Relaxed structures: Fm-3m KF(100) on Fm-3m SrO(100)

1 cell of KF(100) on 1 of SrO(100), with [01-1] along [011]; the film is strained by −2.4% and −2.4% in the plane and +1.1% along its normal. The learned potential PET-MAD placed the film on the substrate, for up to three pairs of terminations. DFT then relaxed up to 6 Å on each side of the interface, with the rest of the substrate held and the rest of the film rigid, and the same atoms of each slab alone.

The interface (7 F, 7 K, 7 O and 7 Sr atoms), relaxed in r2SCAN+rVV10:
28
Lattice="3.6408 0 0 0 3.6408 0 0 0 48" pbc="T T F"
Sr 3.64 0 6.944
O 1.819 1.816 7.015
O 3.639 0.001 9.496
Sr 1.821 1.822 9.494
Sr 0 0 12.076
O 1.82 1.82 12.076
O 0 0 14.65
Sr 1.82 1.82 14.65
Sr 0 0 17.225
O 1.82 1.82 17.225
O 0.003 0 19.805
Sr 1.823 1.821 19.796
O 1.826 1.821 22.319
Sr 0.005 0.001 22.352
F 0.01 0.001 24.949
K 1.831 1.822 25.022
K 0.026 0.002 27.667
F 1.847 1.823 27.685
F 0.029 0.006 30.337
K 1.85 1.827 30.337
K 0.029 0.006 33.003
F 1.85 1.827 33.003
F 0.029 0.006 35.67
K 1.85 1.827 35.67
K 0.038 0.013 38.338
F 1.856 1.833 38.347
F 0.03 0.006 40.986
K 1.85 1.826 41.01

The strained slab of Fm-3m KF(100) alone (7 F and 7 K atoms), relaxed in r2SCAN+rVV10:
14
Lattice="3.6408 0 0 0 3.6408 0 0 0 30.24" pbc="T T F"
F 0.05 0.018 7.131
K 1.87 1.839 7.115
K 0.05 0.018 9.786
F 1.87 1.839 9.781
F 0.05 0.018 12.452
K 1.87 1.839 12.452
K 0.05 0.018 15.119
F 1.87 1.839 15.119
F 0.05 0.018 17.785
K 1.87 1.839 17.785
K 0.059 0.025 20.454
F 1.877 1.846 20.462
F 0.05 0.018 23.102
K 1.871 1.838 23.125
